Relaxed structures: amorphous Si0.8La0.2O1.38N0.35 on 4H-SiC

The learned potential PET-MAD made the insulator by melting and quenching. DFT then relaxed each cell, the stacks only partly.

A periodic stack with two interfaces, and hydrogen caps where the channel is cut (C120H24La8N16O64Si152), relaxed in r2SCAN:
384
Lattice="9.2284 5.328 0 -9.2284 5.328 0 0 0 46.0672" pbc="T T T"
Si 1.542 2.631 0.027
Si 6.109 5.245 0.015
Si -3.064 5.323 0.035
Si 4.605 7.953 0.022
Si -1.554 2.58 0.068
Si 3.062 5.302 0.065
Si -4.676 7.896 0.079
C -0.036 7.037 0.436
C 0.004 1.736 0.633
C -4.603 4.405 0.601
C -1.559 4.379 0.635
C 1.509 4.419 0.604
C 6.125 7.035 0.607
C -1.558 9.742 0.649
C 1.525 9.702 0.6
C 4.572 4.378 0.656
C -6.195 7.039 0.669
C -3.092 7.075 0.689
C 3.062 7.082 0.675
Si 0.006 1.766 2.516
Si -4.612 4.434 2.503
Si -1.537 4.432 2.518
Si 1.528 4.439 2.508
Si 4.607 4.428 2.53
Si -6.16 7.091 2.531
Si -3.078 7.101 2.538
Si -0.007 7.089 2.466
Si 3.073 7.106 2.537
Si 6.147 7.089 2.517
Si -1.542 9.764 2.517
Si 1.539 9.755 2.496
C -1.538 0.888 3.142
C 1.538 0.888 3.142
C -6.152 3.552 3.142
C -3.076 3.552 3.142
C 0 3.552 3.142
C 3.076 3.552 3.142
C 6.152 3.552 3.142
C -4.614 6.216 3.142
C -1.538 6.216 3.142
C 1.538 6.216 3.142
C 4.614 6.216 3.142
C 0 8.88 3.142
Si -1.538 0.888 5.036
Si 1.538 0.888 5.036
Si -6.152 3.552 5.036
Si -3.076 3.552 5.036
Si 0 3.552 5.036
Si 3.076 3.552 5.036
Si 6.152 3.552 5.036
Si -4.614 6.216 5.036
Si -1.538 6.216 5.036
Si 1.538 6.216 5.036
Si 4.614 6.216 5.036
Si 0 8.88 5.036
C -3.076 1.776 5.666
C 0 1.776 5.666
C 3.076 1.776 5.666
C -7.69 4.44 5.666
C -4.614 4.44 5.666
C -1.538 4.44 5.666
C 1.538 4.44 5.666
C 4.614 4.44 5.666
C 7.69 4.44 5.666
C -3.076 7.104 5.666
C 0 7.104 5.666
C 3.076 7.104 5.666
Si -3.076 1.776 7.554
Si 0 1.776 7.554
Si 3.076 1.776 7.554
Si -7.69 4.44 7.554
Si -4.614 4.44 7.554
Si -1.538 4.44 7.554
Si 1.538 4.44 7.554
Si 4.614 4.44 7.554
Si 7.69 4.44 7.554
Si -3.076 7.104 7.554
Si 0 7.104 7.554
Si 3.076 7.104 7.554
C 0 0 8.178
C -4.614 2.664 8.178
C -1.538 2.664 8.178
C 1.538 2.664 8.178
C 4.614 2.664 8.178
C -6.152 5.328 8.178
C -3.076 5.328 8.178
C 0 5.328 8.178
C 3.076 5.328 8.178
C 6.152 5.328 8.178
C -1.538 7.992 8.178
C 1.538 7.992 8.178
Si 0 0 10.071
Si -4.614 2.664 10.071
Si -1.538 2.664 10.071
Si 1.538 2.664 10.071
Si 4.614 2.664 10.071
Si -6.152 5.328 10.071
Si -3.076 5.328 10.071
Si 0 5.328 10.071
Si 3.076 5.328 10.071
Si 6.152 5.328 10.071
Si -1.538 7.992 10.071
Si 1.538 7.992 10.071
C -3.076 1.776 10.702
C 0 1.776 10.702
C 3.076 1.776 10.702
C -7.69 4.44 10.702
C -4.614 4.44 10.702
C -1.538 4.44 10.702
C 1.538 4.44 10.702
C 4.614 4.44 10.702
C 7.69 4.44 10.702
C -3.076 7.104 10.702
C 0 7.104 10.702
C 3.076 7.104 10.702
H -3.076 1.776 11.772
H 0 1.776 11.772
H 3.076 1.776 11.772
H -7.69 4.44 11.772
H -4.614 4.44 11.772
H -1.538 4.44 11.772
H 1.538 4.44 11.772
H 4.614 4.44 11.772
H 7.69 4.44 11.772
H -3.076 7.104 11.772
H 0 7.104 11.772
H 3.076 7.104 11.772
H -3.076 1.776 15.632
H 0 1.776 15.632
H 3.076 1.776 15.632
H -7.69 4.44 15.632
H -4.614 4.44 15.632
H -1.538 4.44 15.632
H 1.538 4.44 15.632
H 4.614 4.44 15.632
H 7.69 4.44 15.632
H -3.076 7.104 15.632
H 0 7.104 15.632
H 3.076 7.104 15.632
C -3.076 1.776 16.702
C 0 1.776 16.702
C 3.076 1.776 16.702
C -7.69 4.44 16.702
C -4.614 4.44 16.702
C -1.538 4.44 16.702
C 1.538 4.44 16.702
C 4.614 4.44 16.702
C 7.69 4.44 16.702
C -3.076 7.104 16.702
C 0 7.104 16.702
C 3.076 7.104 16.702
Si 0 0 17.333
Si -4.614 2.664 17.333
Si -1.538 2.664 17.333
Si 1.538 2.664 17.333
Si 4.614 2.664 17.333
Si -6.152 5.328 17.333
Si -3.076 5.328 17.333
Si 0 5.328 17.333
Si 3.076 5.328 17.333
Si 6.152 5.328 17.333
Si -1.538 7.992 17.333
Si 1.538 7.992 17.333
C 0 0 19.227
C -4.614 2.664 19.227
C -1.538 2.664 19.227
C 1.538 2.664 19.227
C 4.614 2.664 19.227
C -6.152 5.328 19.227
C -3.076 5.328 19.227
C 0 5.328 19.227
C 3.076 5.328 19.227
C 6.152 5.328 19.227
C -1.538 7.992 19.227
C 1.538 7.992 19.227
Si -3.076 1.776 19.85
Si 0 1.776 19.85
Si 3.076 1.776 19.85
Si -7.69 4.44 19.85
Si -4.614 4.44 19.85
Si -1.538 4.44 19.85
Si 1.538 4.44 19.85
Si 4.614 4.44 19.85
Si 7.69 4.44 19.85
Si -3.076 7.104 19.85
Si 0 7.104 19.85
Si 3.076 7.104 19.85
C -3.076 1.776 21.738
C 0 1.776 21.738
C 3.076 1.776 21.738
C -7.69 4.44 21.738
C -4.614 4.44 21.738
C -1.538 4.44 21.738
C 1.538 4.44 21.738
C 4.614 4.44 21.738
C 7.69 4.44 21.738
C -3.076 7.104 21.738
C 0 7.104 21.738
C 3.076 7.104 21.738
Si -1.538 0.888 22.368
Si 1.538 0.888 22.368
Si -6.152 3.552 22.368
Si -3.076 3.552 22.368
Si 0 3.552 22.368
Si 3.076 3.552 22.368
Si 6.152 3.552 22.368
Si -4.614 6.216 22.368
Si -1.538 6.216 22.368
Si 1.538 6.216 22.368
Si 4.614 6.216 22.368
Si 0 8.88 22.368
C -1.538 0.888 24.262
C 1.538 0.888 24.262
C -6.152 3.552 24.262
C -3.076 3.552 24.262
C 0 3.552 24.262
C 3.076 3.552 24.262
C 6.152 3.552 24.262
C -4.614 6.216 24.262
C -1.538 6.216 24.262
C 1.538 6.216 24.262
C 4.614 6.216 24.262
C 0 8.88 24.262
Si -3.067 7.113 24.826
Si -3.067 1.782 24.904
Si -0.008 1.788 24.904
Si -7.684 4.441 24.891
Si -4.618 4.442 24.871
Si -1.534 4.437 24.884
Si 1.526 4.455 24.933
Si 4.618 4.452 24.875
Si 7.711 4.46 24.919
Si -6.156 7.097 24.89
Si 0.005 7.111 24.895
Si 3.083 7.109 24.912
C -4.605 4.483 26.728
C -1.535 4.472 26.744
C -3.047 7.162 26.682
C -3.051 1.809 26.787
C 0.007 1.837 26.789
C -7.659 4.466 26.762
C 4.629 4.479 26.794
C 7.752 4.53 26.826
C 3.117 7.144 26.803
C 0.013 7.154 26.759
C 3.077 1.786 26.879
C 1.522 4.503 26.858
Si 4.646 2.697 27.091
Si -3.073 5.386 27.286
Si 0.114 0.089 27.434
Si -4.554 2.726 27.388
Si 1.513 2.735 27.444
Si -0.059 5.409 27.448
Si 1.555 8.015 27.373
Si -1.518 8.085 27.4
Si -1.539 2.728 27.45
Si -6.131 5.279 27.485
Si 3.082 5.377 27.502
Si 6.185 5.379 27.457
O -4.344 2.987 29.018
N -3.144 5.54 28.984
O -0.424 5.587 29.044
O 1.579 8.068 29.003
O 1.425 2.667 29.063
O -1.546 2.838 29.079
O 3.161 5.397 29.08
O 6.155 5.408 29.056
O -8.715 5.567 29.067
N -1.69 8.014 29.057
N -6.035 4.962 29.226
Si -1.75 6.421 29.617
Si -4.354 4.545 29.714
Si 2.196 9.089 30.101
Si 1.123 1.502 30.167
Si -1.553 2.592 30.705
La 7.579 4.577 30.67
O -0.335 1.52 30.932
La 4.326 6.316 30.853
O 0.864 9.322 31.134
O -3.943 4.668 31.231
O -1.741 6.614 31.205
O 3.184 8.484 31.199
O -2.774 1.763 31.269
N 2.227 1.645 31.406
O -1.065 3.922 31.502
O 5.587 4.179 31.79
O 1.385 7.01 32.593
Si 0.898 8.547 32.605
Si -1.666 7.026 32.744
Si 2.054 2.594 32.802
La -5.208 5.395 32.852
O 3.549 5.542 32.885
O -0.739 8.406 32.873
Si -0.511 4.263 32.996
N 1.22 4.177 33.059
Si 5.127 3.486 33.167
O 3.647 2.755 33.276
O -3.148 7.41 33.251
Si 2.063 5.707 33.365
O -0.918 5.797 33.474
O 1.637 9.579 33.643
O 1.412 1.58 33.949
O -1.292 3.329 34.062
O -3.567 4.821 34.18
O 5.45 4.247 34.548
Si -7.873 5.514 34.787
O 2.021 6.259 34.936
Si -2.492 3.959 34.975
O -3.413 2.693 35.537
O -6.35 5.522 35.517
N 0.115 10.539 35.772
O -1.853 4.746 36.243
Si 2.136 6.937 36.372
La 5.415 3.911 36.628
O -4.479 7.091 36.714
O 1.018 8.063 36.696
O 3.663 7.296 36.839
Si -4.235 2.935 36.873
Si -5.502 5.872 36.857
Si 0.003 9.426 36.946
O -4.761 4.438 37.275
O 1.646 5.724 37.365
N -1.557 8.756 37.38
La -0.993 6.141 37.657
O -3.18 2.7 38.077
N -6.361 6.159 38.339
O 2.906 3.767 38.476
N 0.176 10.043 38.635
Si 1.941 5.053 38.802
O 6.696 5.636 38.826
Si -1.514 9.623 38.897
Si 2.822 2.314 39.268
Si -2.82 1.827 39.407
O 0.546 4.654 39.438
Si -7.721 5.501 39.36
O -2.598 5.999 39.525
O 2.616 6.186 39.797
N 1.324 1.84 39.942
La -4.526 4.699 39.924
O -0.27 7.173 39.881
N -2.424 8.685 40.044
O -1.442 2.392 40.061
O 4.204 2.437 40.194
O -6.873 4.595 40.445
N 5.056 7.588 40.353
Si -1.784 7.116 40.462
O 4.636 5.022 40.692
Si 5.281 3.577 40.768
Si 3.932 6.461 40.779
Si -0.116 1.915 40.886
O -0.26 0.384 41.364
La 0.649 5.712 41.551
N -1.647 6.61 42.062
O 2.379 4.3 42.227
O 3.132 6.938 42.199
N 0.151 2.944 42.28
O 5.644 3.379 42.31
O -4.267 5.814 42.377
O 2.683 1.669 42.458
O -2.207 4.079 42.528
La -7.989 4.675 42.75
Si 1.798 2.987 42.871
Si -2.691 5.606 42.876
Si -0.969 3.528 43.427
Si -5.343 6.488 43.493
Si 3.196 6.994 43.831
Si 5.905 3.454 43.861
O -0.216 4.809 44.273
N -6.131 5.304 44.348
O 1.808 7.812 44.324
N -4.635 7.798 44.414
O 4.468 7.793 44.433
O -1.915 8.146 44.431
O -1.56 2.512 44.505
O 1.607 2.775 44.475
O 5.94 4.98 44.454
O -2.893 5.506 44.493
O 3.075 5.524 44.494
O -0.037 10.552 44.452
Si -0.058 5.191 45.948
Si -6.169 5.272 46.022
Si 1.547 7.939 46.036
Si -1.612 7.99 46.049
Si -0.019 10.608 46.047

A periodic stack with two interfaces, and hydrogen caps where the channel is cut (C120H24La8N16O64Si152), relaxed in r2SCAN:
384
Lattice="9.2284 5.328 0 -9.2284 5.328 0 0 0 45.943" pbc="T T T"
Si -0.048 0.034 -0.004
Si -1.526 2.668 0.089
Si 0.04 5.339 0.051
Si 3.053 5.327 0.098
Si 6.156 5.33 0.137
Si 4.666 7.947 0.122
C 1.523 9.773 0.546
C 3.093 1.804 0.571
C -4.594 4.448 0.552
C -1.532 4.467 0.593
C 4.599 4.462 0.644
C -3.089 7.128 0.591
C 0.038 7.134 0.554
C -1.532 9.73 0.639
C 0.019 1.782 0.66
C 1.548 4.436 0.682
C 3.086 7.098 0.679
C -3.043 1.777 0.751
Si 0.009 1.775 2.521
Si 3.08 1.783 2.483
Si -4.605 4.447 2.491
Si -1.539 4.446 2.505
Si 1.541 4.435 2.538
Si 4.608 4.44 2.534
Si -3.082 7.108 2.489
Si 0.011 7.117 2.484
Si 3.07 7.1 2.544
Si -1.532 9.754 2.518
Si 1.528 9.764 2.484
Si -3.068 1.775 2.576
C -1.538 0.888 3.142
C 1.538 0.888 3.142
C -6.152 3.552 3.142
C -3.076 3.552 3.142
C 0 3.552 3.142
C 3.076 3.552 3.142
C 6.152 3.552 3.142
C -4.614 6.216 3.142
C -1.538 6.216 3.142
C 1.538 6.216 3.142
C 4.614 6.216 3.142
C 0 8.88 3.142
Si -1.538 0.888 5.036
Si 1.538 0.888 5.036
Si -6.152 3.552 5.036
Si -3.076 3.552 5.036
Si 0 3.552 5.036
Si 3.076 3.552 5.036
Si 6.152 3.552 5.036
Si -4.614 6.216 5.036
Si -1.538 6.216 5.036
Si 1.538 6.216 5.036
Si 4.614 6.216 5.036
Si 0 8.88 5.036
C -3.076 1.776 5.666
C 0 1.776 5.666
C 3.076 1.776 5.666
C -7.69 4.44 5.666
C -4.614 4.44 5.666
C -1.538 4.44 5.666
C 1.538 4.44 5.666
C 4.614 4.44 5.666
C 7.69 4.44 5.666
C -3.076 7.104 5.666
C 0 7.104 5.666
C 3.076 7.104 5.666
Si -3.076 1.776 7.554
Si 0 1.776 7.554
Si 3.076 1.776 7.554
Si -7.69 4.44 7.554
Si -4.614 4.44 7.554
Si -1.538 4.44 7.554
Si 1.538 4.44 7.554
Si 4.614 4.44 7.554
Si 7.69 4.44 7.554
Si -3.076 7.104 7.554
Si 0 7.104 7.554
Si 3.076 7.104 7.554
C 0 0 8.178
C -4.614 2.664 8.178
C -1.538 2.664 8.178
C 1.538 2.664 8.178
C 4.614 2.664 8.178
C -6.152 5.328 8.178
C -3.076 5.328 8.178
C 0 5.328 8.178
C 3.076 5.328 8.178
C 6.152 5.328 8.178
C -1.538 7.992 8.178
C 1.538 7.992 8.178
Si 0 0 10.071
Si -4.614 2.664 10.071
Si -1.538 2.664 10.071
Si 1.538 2.664 10.071
Si 4.614 2.664 10.071
Si -6.152 5.328 10.071
Si -3.076 5.328 10.071
Si 0 5.328 10.071
Si 3.076 5.328 10.071
Si 6.152 5.328 10.071
Si -1.538 7.992 10.071
Si 1.538 7.992 10.071
C -3.076 1.776 10.702
C 0 1.776 10.702
C 3.076 1.776 10.702
C -7.69 4.44 10.702
C -4.614 4.44 10.702
C -1.538 4.44 10.702
C 1.538 4.44 10.702
C 4.614 4.44 10.702
C 7.69 4.44 10.702
C -3.076 7.104 10.702
C 0 7.104 10.702
C 3.076 7.104 10.702
H -3.076 1.776 11.772
H 0 1.776 11.772
H 3.076 1.776 11.772
H -7.69 4.44 11.772
H -4.614 4.44 11.772
H -1.538 4.44 11.772
H 1.538 4.44 11.772
H 4.614 4.44 11.772
H 7.69 4.44 11.772
H -3.076 7.104 11.772
H 0 7.104 11.772
H 3.076 7.104 11.772
H -3.076 1.776 15.632
H 0 1.776 15.632
H 3.076 1.776 15.632
H -7.69 4.44 15.632
H -4.614 4.44 15.632
H -1.538 4.44 15.632
H 1.538 4.44 15.632
H 4.614 4.44 15.632
H 7.69 4.44 15.632
H -3.076 7.104 15.632
H 0 7.104 15.632
H 3.076 7.104 15.632
C -3.076 1.776 16.702
C 0 1.776 16.702
C 3.076 1.776 16.702
C -7.69 4.44 16.702
C -4.614 4.44 16.702
C -1.538 4.44 16.702
C 1.538 4.44 16.702
C 4.614 4.44 16.702
C 7.69 4.44 16.702
C -3.076 7.104 16.702
C 0 7.104 16.702
C 3.076 7.104 16.702
Si 0 0 17.333
Si -4.614 2.664 17.333
Si -1.538 2.664 17.333
Si 1.538 2.664 17.333
Si 4.614 2.664 17.333
Si -6.152 5.328 17.333
Si -3.076 5.328 17.333
Si 0 5.328 17.333
Si 3.076 5.328 17.333
Si 6.152 5.328 17.333
Si -1.538 7.992 17.333
Si 1.538 7.992 17.333
C 0 0 19.227
C -4.614 2.664 19.227
C -1.538 2.664 19.227
C 1.538 2.664 19.227
C 4.614 2.664 19.227
C -6.152 5.328 19.227
C -3.076 5.328 19.227
C 0 5.328 19.227
C 3.076 5.328 19.227
C 6.152 5.328 19.227
C -1.538 7.992 19.227
C 1.538 7.992 19.227
Si -3.076 1.776 19.85
Si 0 1.776 19.85
Si 3.076 1.776 19.85
Si -7.69 4.44 19.85
Si -4.614 4.44 19.85
Si -1.538 4.44 19.85
Si 1.538 4.44 19.85
Si 4.614 4.44 19.85
Si 7.69 4.44 19.85
Si -3.076 7.104 19.85
Si 0 7.104 19.85
Si 3.076 7.104 19.85
C -3.076 1.776 21.738
C 0 1.776 21.738
C 3.076 1.776 21.738
C -7.69 4.44 21.738
C -4.614 4.44 21.738
C -1.538 4.44 21.738
C 1.538 4.44 21.738
C 4.614 4.44 21.738
C 7.69 4.44 21.738
C -3.076 7.104 21.738
C 0 7.104 21.738
C 3.076 7.104 21.738
Si -1.538 0.888 22.369
Si 1.538 0.888 22.369
Si -6.152 3.552 22.369
Si -3.076 3.552 22.369
Si 0 3.552 22.369
Si 3.076 3.552 22.369
Si 6.152 3.552 22.369
Si -4.614 6.216 22.369
Si -1.538 6.216 22.369
Si 1.538 6.216 22.369
Si 4.614 6.216 22.369
Si 0 8.88 22.369
C -1.538 0.888 24.262
C 1.538 0.888 24.262
C -6.152 3.552 24.262
C -3.076 3.552 24.262
C 0 3.552 24.262
C 3.076 3.552 24.262
C 6.152 3.552 24.262
C -4.614 6.216 24.262
C -1.538 6.216 24.262
C 1.538 6.216 24.262
C 4.614 6.216 24.262
C 0 8.88 24.262
Si 0 1.783 24.938
Si 3.059 1.769 24.93
Si -7.689 4.448 24.89
Si -4.62 4.438 24.881
Si -1.538 4.439 24.89
Si 1.536 4.428 24.881
Si 4.615 4.427 24.901
Si -3.077 7.101 24.886
Si 0 7.109 24.882
Si 3.083 7.105 24.867
Si 6.146 7.101 24.892
Si -1.54 9.765 24.854
C -4.63 4.429 26.743
C 1.528 4.426 26.735
C 3.091 7.098 26.74
C -1.55 9.759 26.69
C -1.541 4.441 26.777
C 4.609 4.401 26.825
C -7.701 4.453 26.778
C -3.08 7.093 26.77
C -0.001 7.12 26.776
C 6.124 7.087 26.795
C -0.022 1.788 26.903
C 3.024 1.755 26.853
Si 0.004 5.341 27.348
Si 3.061 5.321 27.332
Si 1.56 8 27.338
Si -1.597 2.681 27.442
Si -3.086 5.316 27.376
Si 6.161 5.296 27.371
Si -4.637 7.923 27.419
Si -1.549 7.998 27.36
Si 4.597 7.996 27.376
Si -0.034 10.627 27.379
Si -6.163 5.285 27.48
Si 1.516 2.715 27.577
O 2.914 5.346 28.948
O 1.832 8.106 28.935
O 6.369 5.179 28.998
O 0.173 5.4 28.966
O -4.655 7.568 29.031
O -1.571 8.188 28.999
O -0.228 10.434 28.998
O -4.643 2.827 29.139
O -1.934 2.816 29.05
N -3.222 5.228 29.095
N 1.501 3.074 29.308
N -5.977 5.108 29.257
Si -1.558 9.709 29.595
Si 1.532 4.815 29.665
Si -3.094 3.662 29.819
Si -4.575 6.079 29.76
Si 2.982 8.782 29.878
Si 1.176 2.309 30.877
O 1.109 0.711 31.046
O 1.618 5.535 31.09
O -1.595 9.722 31.219
O 5.005 4.138 31.25
O -3.201 3.821 31.359
N -4.519 6.56 31.378
N 2.572 8.297 31.419
O -0.124 3.017 31.463
Si 4.157 2.856 31.692
N 2.508 2.836 31.863
O 6.198 6.509 31.891
Si 6.233 4.959 31.984
Si 1.951 6.825 32.021
O -2.195 6.988 32.496
La 0.84 9.922 32.611
O 0.463 7.28 32.652
Si -3.696 6.508 32.864
La -1.722 2.754 32.965
O 2.773 6.161 33.267
Si -0.865 6.717 33.446
O 6.305 4.469 33.534
N -4.75 7.905 33.494
Si 2.594 2.401 33.553
N -0.953 5.174 34.065
O -3.689 5.428 34.057
N -7.211 6.273 34.062
O -0.6 0.889 34.295
O 2.078 3.706 34.366
Si 5.267 3.796 34.575
Si 2.59 5.245 34.597
O -1.097 7.849 34.609
Si -2.343 5.034 34.971
O 4.159 4.92 35.106
Si 0.749 0.809 35.179
O -2.554 3.5 35.379
O 1.731 5.934 35.716
O 0.893 9.911 35.807
N -3.33 8.595 36.03
Si -1.867 7.763 36.061
O -2.304 6.073 36.303
O 0.76 1.893 36.405
La -3.034 2.066 37.075
Si 0.641 8.968 37.117
N -0.686 7.97 37.207
La 0.265 5.686 37.407
O -6.008 7.128 37.534
Si 1.705 2.355 37.639
O -4.921 3.67 37.605
O 1.839 7.902 37.57
O 1.901 3.951 37.782
La 4.276 4.128 37.768
O 4.059 6.467 37.997
O 7.714 6.084 38.109
Si 3.322 7.909 38.336
La -4.307 5.796 38.355
O 0.71 9.989 38.4
O -2.201 3.672 38.549
Si -0.199 0.587 38.977
O 0.863 1.885 38.968
O -3.931 7.982 39.341
O 0.128 5.863 39.898
N 3.041 8.269 39.949
Si -2.548 3.322 40.085
O 5.994 7.149 40.284
O -1.547 8.388 40.284
O -3.769 4.36 40.448
O -5.94 5.642 40.357
O -0.224 0.272 40.535
La 0.588 8.53 40.524
Si -3.06 8.357 40.681
Si -5.401 4.164 40.775
O -1.23 3.707 40.985
Si -0.342 5.085 41.211
N 5.449 4.414 41.48
Si 5.651 6.099 41.54
La 1.544 1.588 41.574
O 3.198 3.04 42.057
O 0.997 4.56 42.051
N -3.406 7.356 42.094
O -1.13 6.075 42.223
O 4.205 6.541 42.25
O -7.875 4.638 42.326
O 7.061 6.431 42.318
O -5.413 3.878 42.395
Si 4.666 3.193 42.613
Si -2.294 6.676 43.181
Si -6.721 4.173 43.306
Si 1.335 4.379 43.625
Si 3.499 6.953 43.631
Si 7.482 6.279 43.83
N 2.152 7.997 44.094
N 1.452 2.854 44.198
O -2.941 5.552 44.217
O -1.602 7.785 44.227
O 4.672 3.033 44.263
O -6.288 5.375 44.309
O 2.886 5.438 44.27
O 8.868 5.528 44.306
O -1.643 2.469 44.415
O 0.252 5.341 44.375
O 6.262 5.397 44.458
O 4.717 7.59 44.476
Si 1.629 7.99 45.839
Si 1.525 2.677 45.867
Si 4.619 2.728 45.87
Si -6.157 5.363 45.937
Si -3.052 5.375 45.855
Si -1.541 7.966 45.869
